Relaxed structures: Fm-3m Ni(111) on P6/mmm YGa2(0001)

3 cells of Ni(111) on 1 of YGa2(0001), with [11-2] along [11-20]; the film is strained by −2.0% and −2.0% in the plane and +2.2% along its normal. The learned potential PET-MAD placed the film on the substrate, for up to three pairs of terminations. DFT then relaxed up to 6 Å on each side of the interface, with the rest of the substrate held and the rest of the film rigid, and the same atoms of each slab alone.

The interface (Ga6Ni18Y3), relaxed in r2SCAN+rVV10:
27
Lattice="4.1638 0 0 -2.0819 3.606 0 0 0 35.84" pbc="T T F"
Y 2.074 3.603 6.827
Ga 2.079 1.2 8.723
Ga -0.002 2.401 8.729
Y 2.081 3.603 10.781
Ga 2.085 1.199 12.754
Ga 0.002 2.401 12.825
Y -2.076 3.603 14.862
Ga 2.091 1.2 16.759
Ga 0.01 2.402 16.759
Ni -0.675 1.19 18.812
Ni 1.406 2.41 18.813
Ni -0.69 3.603 18.813
Ni 0.71 1.201 20.837
Ni -1.372 2.397 20.837
Ni 0.705 3.602 20.837
Ni -2.067 3.602 22.848
Ni 2.097 1.198 22.866
Ni 0.015 2.4 22.866
Ni -0.678 1.2 24.883
Ni 1.404 2.402 24.883
Ni -0.678 3.604 24.883
Ni 0.71 1.2 26.929
Ni -1.372 2.402 26.929
Ni 0.71 3.604 26.929
Ni 2.098 1.2 28.976
Ni 0.016 2.402 28.976
Ni -2.066 3.604 28.976

The strained slab of Fm-3m Ni(111) alone (Ni18), relaxed in r2SCAN+rVV10:
18
Lattice="4.1638 0 0 -2.0819 3.606 0 0 0 24" pbc="T T F"
Ni 1.404 0.002 6.952
Ni -0.678 1.204 6.952
Ni 1.404 2.405 6.952
Ni 0.707 1.199 8.962
Ni -1.375 2.401 8.962
Ni 0.707 3.603 8.962
Ni 2.095 1.2 10.989
Ni 0.014 2.402 10.989
Ni -2.068 3.604 10.989
Ni 1.403 0 13.023
Ni -0.679 1.202 13.023
Ni 1.403 2.404 13.023
Ni 2.791 0 15.07
Ni 0.709 1.202 15.07
Ni -1.373 2.404 15.07
Ni 0.015 0 17.117
Ni 2.097 1.202 17.117
Ni 0.015 2.404 17.117

The interface (Ga6Ni18Y3), relaxed in r2SCAN+rVV10:
27
Lattice="4.1638 0 0 -2.0819 3.606 0 0 0 35.84" pbc="T T F"
Ga 2.077 1.198 6.648
Ga -0.004 2.399 6.654
Y 2.082 3.603 8.467
Ga 2.081 1.201 10.503
Ga -0.001 2.402 10.518
Y 4.162 0 12.515
Ga -0.003 2.405 14.55
Ga 2.078 1.203 14.6
Y 4.16 0.003 16.671
Ni 2.734 0.027 18.987
Ni 0.702 1.259 18.988
Ni -1.381 2.403 18.992
Ni -0.012 0.024 20.996
Ni 2.069 1.225 21.028
Ni -0.012 2.428 21.028
Ni 1.372 0.022 23.04
Ni 3.458 1.222 23.04
Ni 1.376 2.428 23.04
Ni 2.763 0.022 25.064
Ni 0.681 1.224 25.064
Ni -1.401 2.426 25.064
Ni -0.013 0.022 27.111
Ni 2.069 1.224 27.111
Ni -0.013 2.426 27.111
Ni 1.375 0.022 29.158
Ni -0.707 1.224 29.158
Ni 1.375 2.426 29.158
